Relaxed structures: P63/mmc MoSe2(0001) on P63/mmc GaS(0001)

9 cells of MoSe2(0001) on 7 of GaS(0001), with [1-210] along [5-4-10]; the film is strained by −4.7% and −4.7% in the plane and +3.0% along its normal. The learned potential PET-MAD placed the film on the substrate, for up to three pairs of terminations. DFT then relaxed up to 6 Å on each side of the interface, with the rest of the substrate held and the rest of the film rigid, and the same atoms of each slab alone.

The strained slab of P63/mmc MoSe2(0001) alone (36 Mo and 72 Se atoms), relaxed in r2SCAN+rVV10:
108
Lattice="-1.7892 9.2969 0 -7.1568 -6.198 0 0 0 38.4" pbc="T T F"
Se -5.361 -4.437 7.375
Se -2.976 -2.371 7.375
Se -5.957 -1.338 7.375
Se -0.59 -0.305 7.375
Se -3.572 0.728 7.375
Se -6.554 1.761 7.375
Se -1.186 2.794 7.375
Se -4.168 3.827 7.375
Se -1.783 5.893 7.375
Mo -6.554 -3.06 9.086
Mo -4.168 -0.994 9.086
Mo -7.15 0.039 9.086
Mo -1.782 1.072 9.086
Mo -4.765 2.105 9.086
Mo -7.747 3.138 9.086
Mo -2.379 4.171 9.086
Mo -5.361 5.204 9.086
Mo -2.975 7.27 9.086
Se -5.361 -4.437 10.799
Se -2.975 -2.371 10.799
Se -5.957 -1.338 10.799
Se -0.59 -0.305 10.799
Se -3.571 0.728 10.799
Se -6.554 1.761 10.799
Se -1.186 2.794 10.799
Se -4.168 3.827 10.799
Se -1.782 5.893 10.799
Se -6.556 -3.061 14.112
Se -4.17 -0.995 14.112
Se -7.152 0.038 14.112
Se -1.785 1.071 14.112
Se -4.767 2.104 14.112
Se -7.749 3.137 14.112
Se -2.381 4.17 14.112
Se -5.363 5.203 14.112
Se -2.977 7.269 14.112
Mo -5.362 -4.438 15.823
Mo -2.976 -2.372 15.823
Mo -5.958 -1.339 15.823
Mo -0.591 -0.305 15.823
Mo -3.573 0.727 15.823
Mo -6.555 1.76 15.823
Mo -1.187 2.793 15.823
Mo -4.169 3.826 15.823
Mo -1.784 5.892 15.823
Se -6.555 -3.06 17.535
Se -4.17 -0.994 17.535
Se -7.152 0.039 17.535
Se -1.784 1.072 17.535
Se -4.766 2.105 17.535
Se -7.748 3.138 17.535
Se -2.38 4.171 17.535
Se -5.362 5.204 17.535
Se -2.977 7.27 17.535
Se -5.361 -4.437 20.869
Se -2.976 -2.371 20.869
Se -5.958 -1.338 20.869
Se -0.59 -0.305 20.869
Se -3.572 0.728 20.869
Se -6.554 1.761 20.869
Se -1.186 2.794 20.869
Se -4.168 3.827 20.869
Se -1.783 5.893 20.869
Mo -6.555 -3.061 22.58
Mo -4.169 -0.995 22.58
Mo -7.151 0.038 22.58
Mo -1.783 1.071 22.58
Mo -4.765 2.104 22.58
Mo -7.747 3.137 22.58
Mo -2.38 4.17 22.58
Mo -5.362 5.203 22.58
Mo -2.976 7.269 22.58
Se -5.361 -4.437 24.291
Se -2.976 -2.371 24.291
Se -5.958 -1.338 24.291
Se -0.59 -0.305 24.291
Se -3.572 0.728 24.291
Se -6.554 1.761 24.291
Se -1.187 2.794 24.291
Se -4.169 3.827 24.291
Se -1.783 5.893 24.291
Se -6.553 -3.057 27.616
Se -4.168 -0.991 27.616
Se -7.15 0.042 27.616
Se -1.782 1.075 27.616
Se -4.764 2.108 27.616
Se -7.746 3.141 27.616
Se -2.378 4.174 27.616
Se -5.36 5.207 27.616
Se -2.975 7.273 27.616
Mo -5.36 -4.434 29.32
Mo -2.974 -2.368 29.32
Mo -5.956 -1.335 29.32
Mo -0.588 -0.302 29.32
Mo -3.57 0.731 29.32
Mo -6.552 1.764 29.32
Mo -1.185 2.797 29.32
Mo -4.167 3.83 29.32
Mo -1.781 5.896 29.32
Se -6.552 -3.055 31.033
Se -4.167 -0.989 31.033
Se -7.149 0.044 31.033
Se -1.781 1.077 31.033
Se -4.763 2.11 31.033
Se -7.745 3.143 31.033
Se -2.377 4.176 31.033
Se -5.359 5.209 31.033
Se -2.974 7.275 31.033
